Relaxed structures: C2221 BaNb2O6(010) on I4/mcm AgAuF4(110)

1 cell of BaNb2O6(010) on 2 of AgAuF4(110), with [100] along [1-10]; the film is strained by +5.0% and +2.6% in the plane and −2.4% along its normal. The learned potential PET-MAD placed the film on the substrate, for up to three pairs of terminations. DFT then relaxed up to 6 Å on each side of the interface, with the rest of the substrate held and the rest of the film rigid, and the same atoms of each slab alone.

The interface (24 Ag, 24 Au, 12 Ba, 96 F, 24 Nb and 72 O atoms), relaxed in r2SCAN+rVV10:
252
Lattice="4.7145 6.4043 0 -8.6998 6.4043 0 0 0 56" pbc="T T F"
Ag -4.179 7.972 6.915
Ag 2.529 7.972 6.915
F -0.034 2.221 7.094
F -6.335 7.353 7.087
F 0.372 7.353 7.087
F -2.026 8.625 7.094
Au 1.174 1.593 8.501
Au -0.819 7.998 8.501
F -2.818 2.894 8.765
F -5.06 4.414 8.755
F 1.647 4.414 8.755
Au -3.166 4.793 8.773
F -1.272 5.17 8.764
F -3.507 6.695 8.792
F 3.2 6.695 8.792
F -4.811 9.298 8.765
Au -5.159 11.198 8.773
F -3.265 11.574 8.764
F 0.031 2.292 9.921
F -6.362 7.316 9.911
F 0.345 7.316 9.911
F -1.962 8.696 9.921
Ag -6.519 4.802 10.633
Ag 0.188 4.803 10.633
Ag -2.176 1.603 10.762
Ag -4.168 8.008 10.762
F -2.042 3.995 11.358
F -4.298 5.611 11.358
F 2.409 5.611 11.358
F -4.035 10.4 11.358
F -0.76 1.301 12.729
Au 1.179 1.601 12.729
F 0.889 3.541 12.729
Au -3.171 4.803 12.729
Au 3.536 4.803 12.729
F -7.231 6.065 12.729
F -0.524 6.065 12.729
F -2.753 7.706 12.729
Au -0.814 8.005 12.729
F -5.583 8.305 12.729
F 1.125 8.305 12.729
F -1.104 9.945 12.729
F -2.057 3.983 14.12
F -4.285 5.623 14.12
F 2.422 5.623 14.12
F -4.05 10.387 14.12
Ag -2.175 1.601 14.717
Ag -6.525 4.803 14.717
Ag 0.182 4.803 14.717
Ag -4.168 8.005 14.717
F 0.064 2.421 15.315
F -6.407 7.185 15.315
F 0.3 7.185 15.315
F -1.928 8.826 15.315
Au 1.179 1.601 16.706
F -2.881 2.863 16.706
F -5.11 4.504 16.706
F 1.597 4.504 16.706
Au -3.171 4.803 16.706
Au 3.536 4.803 16.706
F -1.233 5.103 16.706
F -3.461 6.743 16.706
F 3.246 6.743 16.706
Au -0.814 8.005 16.706
F -4.874 9.268 16.706
F -3.225 11.507 16.706
F 0.064 2.421 18.096
F -6.407 7.185 18.096
F 0.3 7.185 18.096
F -1.928 8.826 18.096
Ag -2.175 1.601 18.694
Ag -6.525 4.803 18.694
Ag 0.182 4.803 18.694
Ag -4.168 8.005 18.694
F -2.057 3.983 19.291
F -4.285 5.623 19.291
F 2.422 5.623 19.291
F -4.05 10.387 19.291
F -0.76 1.301 20.682
Au 1.179 1.601 20.682
F 0.889 3.541 20.682
Au -3.171 4.803 20.682
Au 3.536 4.803 20.682
F -7.231 6.065 20.682
F -0.524 6.065 20.682
F -2.753 7.706 20.682
Au -0.814 8.005 20.682
F -5.583 8.305 20.682
F 1.125 8.305 20.682
F -1.104 9.945 20.682
F -2.057 3.983 22.072
F -4.285 5.623 22.072
F 2.422 5.623 22.072
F -4.05 10.387 22.072
Ag -2.175 1.601 22.67
Ag -6.525 4.803 22.67
Ag 0.182 4.803 22.67
Ag -4.168 8.005 22.67
F 0.064 2.421 23.267
F -6.407 7.185 23.267
F 0.3 7.185 23.267
F -1.928 8.826 23.267
Au 1.179 1.601 24.658
F -2.881 2.863 24.658
F -5.11 4.504 24.658
F 1.597 4.504 24.658
Au -3.171 4.803 24.658
Au 3.536 4.803 24.658
F -1.233 5.103 24.658
F -3.461 6.743 24.658
F 3.246 6.743 24.658
Au -0.814 8.005 24.658
F -4.874 9.268 24.658
F -3.225 11.507 24.658
F -6.337 7.114 25.915
F 0.02 2.474 25.978
F 0.375 7.158 25.95
F -1.947 8.798 26.034
Ag -1.79 11.177 26.647
Ag 0.191 4.878 26.712
Ag -4.198 7.863 26.716
Ag 2.435 8.048 26.732
F 2.661 5.235 27.492
F -3.814 10.1 27.514
F -2.061 4.145 27.648
F -4.41 5.475 27.588
F -7.843 6.332 27.889
F -0.967 6.528 28.122
F -6.017 8.492 28.115
F 0.595 8.824 28.158
Au 0.778 1.82 28.443
F -1.125 1.548 28.743
Au -1.212 8.379 28.691
F 0.652 3.725 28.891
Au -4.948 10.864 28.907
Au -3.217 4.899 29.018
F -3.047 7.875 29.184
F -1.434 10.227 29.342
Ag -7.054 5.852 30.113
Ag 0.344 5.519 30.18
F 2.701 5.261 30.31
F -4.398 5.646 30.415
F -1.971 4.465 30.49
F -3.955 10.181 30.477
O -6.574 7.909 30.811
O -0.476 7.402 30.947
Ba -3.457 7.788 31.885
O -0.406 2.683 32.139
O -8.356 6.249 32.148
O -3.369 2.8 32.288
Nb 1.425 2.001 32.401
O 2.171 6.478 32.377
Nb 0.526 7.532 32.48
O 2.275 3.654 32.597
Nb -1.667 3.994 32.719
Ba -5.756 4.554 32.707
Nb 3.595 5.254 32.668
O -0.472 5.391 32.734
O -3.216 5.357 33.324
O -5.729 7.279 33.268
O -1.219 8.337 33.3
O -3.732 10.149 33.331
O 0.886 1.83 34.451
O 3.454 5.465 34.524
O 0.782 7.287 34.528
O -1.623 3.668 34.554
O -4.69 3.679 35.031
O -7.001 5.461 34.993
Nb -6.333 7.183 35.145
Nb -0.72 8.374 35.204
Ba 0.845 4.641 35.307
Nb -3.105 5.244 35.272
Nb -3.9 10.299 35.264
O -1.755 6.478 35.489
O -5.256 9.09 35.473
O -4.525 6.35 35.908
Ba -1.477 1.372 35.968
O -2.469 9.193 35.961
O -2.771 4.197 36.901
O -7.053 7.453 36.913
O 0.088 8.112 36.914
O -4.191 11.365 36.899
O -0.174 3.173 37.863
Ba -5.838 4.578 37.851
O 1.908 5.983 37.864
O -0.906 5.866 38.322
O -6.061 9.701 38.321
Ba -3.477 7.777 38.45
Nb -1.725 4.241 38.545
Nb 3.463 4.917 38.543
Nb 1.056 1.785 38.604
Nb 0.681 7.373 38.604
O -0.307 0.549 38.789
O -2.67 2.204 38.789
O -3.523 5.069 39.269
O -6.054 6.966 39.306
O -0.907 8.596 39.307
O -3.438 10.492 39.27
O 1.071 2.204 40.504
O -1.465 4.096 40.475
O 3.203 5.058 40.473
O 0.667 6.951 40.504
O -2.333 6.89 40.978
O -4.629 8.672 40.978
Nb -3.103 5.231 41.172
Nb -6.288 7.138 41.228
Nb -0.674 8.422 41.229
Nb -3.858 10.329 41.172
Ba -1.485 1.374 41.32
O -4.064 3.257 41.455
O -7.618 5.905 41.454
Ba 0.869 4.581 41.92
O -4.81 5.985 41.903
O -2.152 9.576 41.905
O -2.27 4.91 42.885
O -0.413 7.399 42.872
O -6.548 8.163 42.87
O -4.696 10.655 42.884
O -0.429 2.809 43.842
O 2.166 6.348 43.839
Ba -3.475 7.781 43.851
Ba -5.826 4.574 44.239
O -3.241 2.665 44.31
O -8.445 6.505 44.317
Nb -1.624 4.087 44.542
Nb 3.364 5.072 44.541
Nb 0.472 7.536 44.588
Nb -7.425 8.028 44.589
O 2.097 3.702 44.751
O -0.357 5.454 44.754
O -3.386 5.454 45.237
O -3.563 10.111 45.237
O -5.897 7.164 45.287
O -1.062 8.388 45.295
O 0.83 1.942 46.502
O -1.706 3.759 46.457
O 3.443 5.39 46.457
O 0.926 7.219 46.493
Ba 0.866 4.586 47.061
Nb -3.229 5.285 47.07
Nb -3.723 10.279 47.069
O -4.225 3.547 47.433
O -7.455 5.615 47.438
O -1.77 6.314 47.532
Nb -6.434 7.266 47.544
Nb -0.517 8.304 47.537
O -5.178 9.24 47.528
Ba -1.479 1.373 47.587
O -4.656 6.344 47.705
O -2.299 9.216 47.708
O 0.194 7.709 49.016
O -7.141 7.849 49.028

The strained slab of C2221 BaNb2O6(010) alone (12 Ba, 24 Nb and 72 O atoms), relaxed in r2SCAN+rVV10:
108
Lattice="4.7145 6.4043 0 -8.6998 6.4043 0 0 0 32" pbc="T T F"
O -6.609 7.632 6.834
O -0.464 7.643 6.878
O -0.303 2.741 8.223
O 2.054 6.305 8.231
O -3.237 2.767 8.275
Nb 0.474 7.516 8.347
Ba -3.287 7.609 8.261
Nb -7.18 8.296 8.334
O 2.526 3.52 8.36
O -3.732 12.615 8.376
O -0.796 5.507 8.556
Nb -1.646 3.904 8.835
Ba -5.957 4.64 8.837
Nb 3.489 5.229 8.826
O -1.148 8.367 9.34
O -5.705 7.253 9.356
O -3.339 5.282 9.463
O -3.7 10.097 9.474
O 0.932 1.906 10.564
O 0.832 7.249 10.58
O -1.538 3.689 10.674
O 3.293 5.381 10.668
O -4.658 3.64 11.15
O -7.048 5.502 11.092
Nb -6.369 7.251 11.244
Nb -0.605 8.302 11.259
Nb -3.143 5.225 11.386
Nb -3.856 10.255 11.393
O -1.757 6.476 11.524
Ba 0.789 4.67 11.643
O -5.21 9.02 11.617
O -4.524 6.317 12.043
O -2.43 9.187 12.04
Ba -1.439 1.336 12.053
O -2.768 4.171 13.018
O -7.05 7.427 13.03
O 0.091 8.086 13.031
O -4.188 11.339 13.016
O -0.171 3.147 13.98
Ba -5.835 4.552 13.968
O 1.912 5.957 13.981
O -0.903 5.84 14.439
O -6.058 9.675 14.438
Ba -3.473 7.751 14.567
Nb 1.059 1.759 14.721
Nb -1.722 4.215 14.662
Nb 3.466 4.891 14.66
Nb 0.684 7.347 14.721
O -0.304 0.523 14.906
O -2.667 2.178 14.906
O -3.52 5.043 15.386
O -6.051 6.94 15.423
O -0.904 8.57 15.424
O -3.435 10.466 15.387
O 1.074 2.178 16.621
O -1.462 4.07 16.592
O 3.206 5.032 16.591
O 0.671 6.925 16.621
O -2.33 6.864 17.095
O -4.626 8.646 17.095
Nb -3.1 5.205 17.289
Nb -6.285 7.112 17.346
Nb -0.671 8.396 17.346
Nb -3.855 10.303 17.29
Ba -1.482 1.348 17.437
O -4.061 3.231 17.572
O -7.615 5.879 17.571
Ba 0.872 4.555 18.038
O -4.807 5.959 18.02
O -2.149 9.55 18.022
O -2.267 4.884 19.003
O -0.41 7.373 18.989
O -6.545 8.137 18.987
O -4.692 10.629 19.001
O -0.426 2.783 19.959
O 2.169 6.322 19.956
Ba -3.472 7.755 19.968
O -3.238 2.639 20.427
Ba -5.823 4.548 20.356
O -8.442 6.479 20.434
Nb -1.621 4.061 20.659
Nb 3.367 5.046 20.659
Nb 0.475 7.51 20.705
Nb -7.422 8.002 20.706
O 2.1 3.676 20.868
O -0.354 5.428 20.871
O -3.383 5.428 21.355
O -5.894 7.138 21.404
O -1.059 8.362 21.412
O -3.56 10.085 21.354
O 0.833 1.916 22.619
O -1.703 3.733 22.574
O 3.446 5.364 22.574
O 0.929 7.193 22.61
Ba 0.869 4.56 23.178
Nb -3.226 5.259 23.188
Nb -3.72 10.253 23.187
O -4.221 3.521 23.551
O -7.452 5.589 23.555
O -1.767 6.288 23.649
O -5.175 9.214 23.645
Ba -1.476 1.347 23.704
Nb -6.431 7.24 23.661
Nb -0.514 8.278 23.654
O -4.653 6.318 23.822
O -2.295 9.19 23.826
O 0.198 7.683 25.133
O -7.138 7.823 25.145
